Zr4PdAg (I422)

Zr4PdAg was derived from Zr4PtCu (I422; itself a constructed crystal) by replacing Pt by Pd, then replacing Cu by Ag.

We optimised the atoms and lattice with plane-wave r2SCAN in our DFT code, keeping the symmetry. We then ran RPA@r2SCAN (VASP) on the result. For comparison we relaxed it with the hybrid HSE06 (our DFT code) and PBEsol (our DFT code).

Computing times, on virtual CPUs of a shared AMD EPYC server
Method | k-points | One run
r2SCAN (our DFT code) | 8×8×8 | 71 s on 1 CPU
PBEsol (our DFT code) | 8×8×8 | 42 s on 1 CPU
r2SCAN+SOC (our DFT code) | 8×8×8 | 2.4 min on 1 CPU
HSE06 (our DFT code) | 7×7×7 | 69 s on 6 CPUs
RPA@r2SCAN (VASP) | n/a | not given
One run is the wall time to compute the 6-atom cell from scratch, at fixed geometry with those k-points, plus any analysis of its bands, orbitals and charges, which differs between methods. The RPA's time for a cell covers about twenty starts of its program, on the primitive cell and several k-meshes, which count as one run.

The RPA's numerical error is about 5 meV per atom in a crystal with a clear gap and 15 in one without, or at times three times that, so it doesn't resolve smaller differences. HSE06 tends to make a metal's bands too wide and its moments too large, so a GGA is often nearer to measurement. The density of states is a broadened average over interpolated bands, and can be 20% or more from the value at the Fermi level itself.

The crystal is tetragonal (I422). Its primitive cell in extended XYZ format, in Å:
6
Lattice="-3.3888 3.3888 2.7001 3.3888 -3.3888 2.7001 3.3888 3.3888 -2.7001" pbc="T T T"
Ag 0 0 2.7
Zr 1.053 4.442 1.35
Zr 2.336 1.053 1.35
Zr -1.053 2.336 1.35
Zr 4.442 -1.053 1.35
Pd 0 0 0

At 0 K, r2SCAN finds no imaginary vibration at the zone centre, though HSE06 finds almost no stiffness against one strain.

Property | Method and value
Formation energy (eV/atom) | r2SCAN gives −0.225, HSE06 gives −0.205, PBEsol gives −0.246, RPA@r2SCAN gives −0.206
Volume per atom (Å³) | r2SCAN gives 20.67, HSE06 gives 20.64, PBEsol gives 20.00
Bulk modulus (GPa) | PBEsol gives 126
Density of states at E_F (states/eV per atom) | r2SCAN gives 0.98, HSE06 gives 0.77, PBEsol gives 1.08
Shear modulus (GPa) | PBEsol gives 21
Debye temperature from elasticity (K) | PBEsol gives 199

It has no band gap in r2SCAN, and the states at the Fermi level are mainly Zr d. It has none in HSE06 either.